Relaxed crystal structures

WCuSi2 (P63/mmc), relaxed in r2SCAN:
{"group": "P6_3/mmc", "cell": {"a": 3.468, "c": 11.206}, "sites": [["W", "2a", 0, 0, 0], ["Cu", "2b", 0, 0, 0.25], ["Si", "4f", "1/3", "2/3", 0.1385]]}

WCuSi2 (P4/mmm), relaxed in r2SCAN:
{"group": "P4/mmm", "cell": {"a": 3.176, "c": 5.254}, "sites": [["W", "1a", 0, 0, 0], ["Cu", "1b", 0, 0, 0.5], ["Si", "2h", 0.5, 0.5, 0.2581]]}

WCuSi2 (P21/m), relaxed in r2SCAN:
{"group": "P2_1/m", "cell": {"a": 5.574, "b": 3.165, "c": 6.501, "beta": 89.09}, "sites": [["W", "2e", 0.0087, 0.25, 0.1809], ["Cu", "2e", 0.511, 0.25, 0.3036], ["Si", "2e", 0.1724, 0.25, 0.5523], ["Si", "2e", 0.6662, 0.25, 0.9429]]}

WCuSi2 (C2/m), relaxed in r2SCAN:
{"group": "C2/m", "cell": {"a": 4.501, "b": 7.884, "c": 8.99, "beta": 100.85}, "sites": [["W", "2a", 0, 0, 0], ["Si", "4g", 0, 0.3319, 0], ["W", "4i", 0.59, 0, 0.2445], ["Si", "8j", 0.5937, 0.3344, 0.2663], ["Cu", "2c", 0, 0, 0.5], ["Cu", "4h", 0, 0.3304, 0.5]]}

WCuSi2 (C2/m), relaxed in r2SCAN:
{"group": "C2/m", "cell": {"a": 4.521, "b": 7.802, "c": 52.969, "beta": 90.8}, "sites": [["W", "4i", 0.2535, 0, 0.0214], ["Si", "8j", 0.2535, 0.3348, 0.0215], ["W", "4i", 0.7605, 0, 0.0643], ["Si", "8j", 0.7605, 0.3348, 0.0644], ["W", "4i", 0.2675, 0, 0.1072], ["Si", "8j", 0.2675, 0.3347, 0.1073], ["W", "4i", 0.7745, 0, 0.1501], ["Si", "8j", 0.7745, 0.3347, 0.1502], ["W", "4i", 0.2815, 0, 0.193], ["Si", "8j", 0.2815, 0.3345, 0.1931], ["W", "4i", 0.7883, 0, 0.2358], ["Si", "8j", 0.7884, 0.3343, 0.236], ["W", "4i", 0.2951, 0, 0.2785], ["Si", "8j", 0.295, 0.3343, 0.279], ["W", "4i", 0.8001, 0, 0.3212], ["Si", "8j", 0.8006, 0.3336, 0.3219], ["W", "4i", 0.3095, 0, 0.3626], ["Si", "8j", 0.3063, 0.3343, 0.3658], ["Cu", "4i", 0.6529, 0, 0.4044], ["Cu", "8j", 0.6381, 0.3312, 0.4047], ["Cu", "4i", 0.9842, 0, 0.4429], ["Cu", "8j", 0.9875, 0.3333, 0.4427], ["Cu", "4i", 0.3284, 0, 0.4809], ["Cu", "8j", 0.329, 0.3331, 0.481]]}

WCuSi2 (C2/m), relaxed in r2SCAN:
{"group": "C2/m", "cell": {"a": 8.44, "b": 3.219, "c": 76.146, "beta": 90.9}, "sites": [["W", "4i", 0.0751, 0, 0.0195], ["W", "4i", 0.2253, 0, 0.0585], ["W", "4i", 0.3755, 0, 0.0974], ["W", "4i", 0.5256, 0, 0.1364], ["W", "4i", 0.6757, 0, 0.1754], ["W", "4i", 0.8258, 0, 0.2143], ["W", "4i", 0.9758, 0, 0.2533], ["W", "4i", 0.1256, 0, 0.2922], ["W", "4i", 0.275, 0, 0.331], ["W", "4i", 0.4213, 0, 0.3694], ["Si", "4i", 0.3597, 0, 0.0064], ["Si", "4i", 0.7905, 0, 0.0325], ["Si", "4i", 0.5098, 0, 0.0454], ["Si", "4i", 0.9407, 0, 0.0715], ["Si", "4i", 0.66, 0, 0.0844], ["Si", "4i", 0.0909, 0, 0.1105], ["Si", "4i", 0.8102, 0, 0.1234], ["Si", "4i", 0.2411, 0, 0.1495], ["Si", "4i", 0.9604, 0, 0.1624], ["Si", "4i", 0.3912, 0, 0.1885], ["Si", "4i", 0.1104, 0, 0.2013], ["Si", "4i", 0.5413, 0, 0.2275], ["Si", "4i", 0.2605, 0, 0.2403], ["Si", "4i", 0.6914, 0, 0.2665], ["Si", "4i", 0.4102, 0, 0.2793], ["Si", "4i", 0.8412, 0, 0.3055], ["Si", "4i", 0.5596, 0, 0.3184], ["Si", "4i", 0.9901, 0, 0.3443], ["Si", "4i", 0.7065, 0, 0.3578], ["Si", "4i", 0.1305, 0, 0.3833], ["Cu", "4i", 0.8341, 0, 0.3961], ["Cu", "4i", 0.5421, 0, 0.4056], ["Cu", "4i", 0.2415, 0, 0.4175], ["Cu", "4i", 0.9436, 0, 0.4286], ["Cu", "4i", 0.6441, 0, 0.4392], ["Cu", "4i", 0.3448, 0, 0.4506], ["Cu", "4i", 0.0467, 0, 0.4614], ["Cu", "4i", 0.7463, 0, 0.4725], ["Cu", "4i", 0.4485, 0, 0.4834], ["Cu", "4i", 0.1492, 0, 0.4947]]}

WCuSi2 (P4/nmm), relaxed in r2SCAN:
{"group": "P4/nmm", "origin": 2, "cell": {"a": 3.184, "c": 103.188}, "sites": [["W", "2c", 0.25, 0.25, 0.019], ["W", "2c", 0.75, 0.75, 0.0569], ["W", "2c", 0.25, 0.25, 0.0948], ["W", "2c", 0.75, 0.75, 0.1328], ["W", "2c", 0.25, 0.25, 0.1707], ["W", "2c", 0.75, 0.75, 0.2086], ["W", "2c", 0.25, 0.25, 0.2466], ["W", "2c", 0.75, 0.75, 0.2845], ["W", "2c", 0.25, 0.25, 0.3225], ["W", "2c", 0.75, 0.75, 0.3604], ["Si", "2c", 0.75, 0.75, 0.0064], ["Si", "2c", 0.75, 0.75, 0.0315], ["Si", "2c", 0.25, 0.25, 0.0444], ["Si", "2c", 0.25, 0.25, 0.0695], ["Si", "2c", 0.75, 0.75, 0.0823], ["Si", "2c", 0.75, 0.75, 0.1074], ["Si", "2c", 0.25, 0.25, 0.1202], ["Si", "2c", 0.25, 0.25, 0.1453], ["Si", "2c", 0.75, 0.75, 0.1582], ["Si", "2c", 0.75, 0.75, 0.1833], ["Si", "2c", 0.25, 0.25, 0.1961], ["Si", "2c", 0.25, 0.25, 0.2212], ["Si", "2c", 0.75, 0.75, 0.2341], ["Si", "2c", 0.75, 0.75, 0.2592], ["Si", "2c", 0.25, 0.25, 0.2721], ["Si", "2c", 0.25, 0.25, 0.2972], ["Si", "2c", 0.75, 0.75, 0.3101], ["Si", "2c", 0.75, 0.75, 0.3354], ["Si", "2c", 0.25, 0.25, 0.3483], ["Si", "2c", 0.25, 0.25, 0.3742], ["Cu", "2c", 0.75, 0.75, 0.3866], ["Cu", "2c", 0.25, 0.25, 0.3983], ["Cu", "2c", 0.75, 0.75, 0.4105], ["Cu", "2c", 0.25, 0.25, 0.4223], ["Cu", "2c", 0.75, 0.75, 0.4343], ["Cu", "2c", 0.25, 0.25, 0.4462], ["Cu", "2c", 0.75, 0.75, 0.4581], ["Cu", "2c", 0.25, 0.25, 0.4701], ["Cu", "2c", 0.75, 0.75, 0.482], ["Cu", "2c", 0.25, 0.25, 0.494]]}

WCuSi2 (I4/mmm), relaxed in r2SCAN:
{"group": "I4/mmm", "cell": {"a": 3.711, "c": 7.594}, "sites": [["W", "2a", 0, 0, 0], ["Cu", "2b", 0, 0, 0.5], ["Si", "4d", 0, 0.5, 0.25]]}

WCuSi2 (P21), relaxed in r2SCAN:
{"group": "P2_1", "cell": {"a": 4.727, "b": 4.775, "c": 4.778, "beta": 88.12}, "sites": [["W", "2a", 0.1405, 0.137, 0.8793], ["Cu", "2a", 0.3446, 0.8508, 0.3935], ["Si", "2a", 0.8285, 0.8426, 0.5978], ["Si", "2a", 0.6339, 0.1551, 0.0827]]}

WCuSi2 (Cm), relaxed in r2SCAN:
{"group": "Cm", "cell": {"a": 8.438, "b": 3.221, "c": 76.205, "beta": 90.86}, "sites": [["W", "2a", 0.0751, 0, 0.0195], ["W", "2a", 0.225, 0, 0.0584], ["W", "2a", 0.3749, 0, 0.0974], ["W", "2a", 0.525, 0, 0.1363], ["W", "2a", 0.675, 0, 0.1753], ["W", "2a", 0.8251, 0, 0.2142], ["W", "2a", 0.9752, 0, 0.2532], ["W", "2a", 0.1253, 0, 0.2922], ["W", "2a", 0.2756, 0, 0.3312], ["W", "2a", 0.4238, 0, 0.3701], ["W", "2a", 0.9252, 0, 0.9806], ["W", "2a", 0.7753, 0, 0.9416], ["W", "2a", 0.6253, 0, 0.9027], ["W", "2a", 0.4753, 0, 0.8637], ["W", "2a", 0.3255, 0, 0.8248], ["W", "2a", 0.1756, 0, 0.7859], ["W", "2a", 0.0258, 0, 0.747], ["W", "2a", 0.8765, 0, 0.7081], ["W", "2a", 0.7286, 0, 0.6694], ["W", "2a", 0.584, 0, 0.6314], ["Si", "2a", 0.3597, 0, 0.0065], ["Si", "2a", 0.7905, 0, 0.0325], ["Si", "2a", 0.5096, 0, 0.0454], ["Si", "2a", 0.9404, 0, 0.0715], ["Si", "2a", 0.6596, 0, 0.0843], ["Si", "2a", 0.0903, 0, 0.1104], ["Si", "2a", 0.8096, 0, 0.1233], ["Si", "2a", 0.2403, 0, 0.1494], ["Si", "2a", 0.9597, 0, 0.1622], ["Si", "2a", 0.3904, 0, 0.1883], ["Si", "2a", 0.1097, 0, 0.2012], ["Si", "2a", 0.5404, 0, 0.2272], ["Si", "2a", 0.2598, 0, 0.2401], ["Si", "2a", 0.6905, 0, 0.2662], ["Si", "2a", 0.4099, 0, 0.279], ["Si", "2a", 0.8406, 0, 0.3051], ["Si", "2a", 0.5599, 0, 0.318], ["Si", "2a", 0.9904, 0, 0.344], ["Si", "2a", 0.709, 0, 0.3569], ["Si", "2a", 0.141, 0, 0.3826], ["Si", "2a", 0.858, 0, 0.3966], ["Si", "2a", 0.6405, 0, 0.9936], ["Si", "2a", 0.2098, 0, 0.9675], ["Si", "2a", 0.4906, 0, 0.9547], ["Si", "2a", 0.0599, 0, 0.9286], ["Si", "2a", 0.3406, 0, 0.9157], ["Si", "2a", 0.9099, 0, 0.8896], ["Si", "2a", 0.1907, 0, 0.8768], ["Si", "2a", 0.76, 0, 0.8507], ["Si", "2a", 0.0408, 0, 0.8378], ["Si", "2a", 0.6101, 0, 0.8117], ["Si", "2a", 0.8909, 0, 0.7989], ["Si", "2a", 0.4602, 0, 0.7728], ["Si", "2a", 0.7411, 0, 0.7599], ["Si", "2a", 0.3104, 0, 0.7338], ["Si", "2a", 0.5918, 0, 0.7209], ["Si", "2a", 0.1612, 0, 0.6948], ["Si", "2a", 0.4433, 0, 0.6819], ["Si", "2a", 0.0134, 0, 0.6559], ["Si", "2a", 0.3013, 0, 0.6422], ["Cu", "2a", 0.5643, 0, 0.4045], ["Cu", "2a", 0.2577, 0, 0.4182], ["Cu", "2a", 0.9629, 0, 0.4279], ["Cu", "2a", 0.6582, 0, 0.4403], ["Cu", "2a", 0.3628, 0, 0.4507], ["Cu", "2a", 0.062, 0, 0.462], ["Cu", "2a", 0.7647, 0, 0.4729], ["Cu", "2a", 0.4645, 0, 0.484], ["Cu", "2a", 0.1658, 0, 0.4949], ["Cu", "2a", 0.8663, 0, 0.506], ["Cu", "2a", 0.5679, 0, 0.5169], ["Cu", "2a", 0.2687, 0, 0.528], ["Cu", "2a", 0.9702, 0, 0.5389], ["Cu", "2a", 0.6718, 0, 0.55], ["Cu", "2a", 0.3727, 0, 0.5611], ["Cu", "2a", 0.0738, 0, 0.5719], ["Cu", "2a", 0.7746, 0, 0.5831], ["Cu", "2a", 0.4768, 0, 0.594], ["Cu", "2a", 0.1725, 0, 0.6051], ["Cu", "2a", 0.8756, 0, 0.6158]]}

WCuSi2 (C2/m), relaxed in r2SCAN:
{"group": "C2/m", "cell": {"a": 8.442, "b": 3.218, "c": 45.729, "beta": 91.19}, "sites": [["W", "4i", 0.0201, 0, 0.227], ["W", "4i", 0.1166, 0, 0.7083], ["W", "4i", 0.157, 0, 0.1622], ["W", "4i", 0.2499, 0, 0.6446], ["W", "4i", 0.2942, 0, 0.0973], ["W", "4i", 0.4314, 0, 0.0324], ["Cu", "4i", 0.0571, 0, 0.5642], ["Cu", "4i", 0.1503, 0, 0.5089], ["Cu", "4i", 0.2442, 0, 0.4544], ["Cu", "4i", 0.3434, 0, 0.4], ["Cu", "4i", 0.3612, 0, 0.584], ["Cu", "4i", 0.4538, 0, 0.5279], ["Si", "4i", 0.0053, 0, 0.0757], ["Si", "4i", 0.0449, 0, 0.3787], ["Si", "4i", 0.1319, 0, 0.8594], ["Si", "4i", 0.1425, 0, 0.0107], ["Si", "4i", 0.1727, 0, 0.3138], ["Si", "4i", 0.2688, 0, 0.7944], ["Si", "4i", 0.2797, 0, 0.9458], ["Si", "4i", 0.3089, 0, 0.2491], ["Si", "4i", 0.4053, 0, 0.7295], ["Si", "4i", 0.417, 0, 0.8808], ["Si", "4i", 0.4458, 0, 0.1841], ["Si", "4i", 0.461, 0, 0.3362]]}
